Relaxed surfaces of PdTe2 (P-3m1)

Miller indices refer to the conventional cell with roughly a = 4.0 Å, c = 5.2 Å. A slab's termination, or an adsorbate's site, needn't be the most stable one. Unless it was free, the lattice is the bulk crystal's, which may come from another functional.

A (0001) slab (3 Pd and 6 Te atoms), relaxed in r2SCAN:
9
Lattice="4.0705 0 0 -2.0352 3.5251 0 0 0 27.4941" pbc="T T F"
Te 2.035 1.175 7.192
Pd 0 0 8.557
Te 0 2.35 9.901
Te 2.035 1.175 12.379
Pd 0 0 13.747
Te 0 2.35 15.115
Te 2.035 1.175 17.593
Pd 0 0 18.937
Te 0 2.35 20.303
